Relaxed crystal structures

Bi2(SeO3)3 (P21/c), relaxed in HSE06:
{"group": "P2_1/c", "cell": {"a": 13.639, "b": 4.842, "c": 15.514, "beta": 116.94}, "sites": [["Bi", "4e", 0.1531, 0.1239, 0.3466], ["Bi", "4e", 0.3331, 0.1177, 0.6912], ["Se", "4e", 0.073, 0.7163, 0.1292], ["Se", "4e", 0.3252, 0.6247, 0.5194], ["Se", "4e", 0.4285, 0.586, 0.8663], ["O", "4e", 0.051, 0.653, 0.7224], ["O", "4e", 0.048, 0.0465, 0.4233], ["O", "4e", 0.1625, 0.0428, 0.6857], ["O", "4e", 0.2131, 0.7166, 0.4149], ["O", "4e", 0.2871, 0.6962, 0.6067], ["O", "4e", 0.3019, 0.051, 0.2985], ["O", "4e", 0.3074, 0.2217, 0.0111], ["O", "4e", 0.4099, 0.5769, 0.3347], ["O", "4e", 0.4908, 0.0414, 0.3028]]}
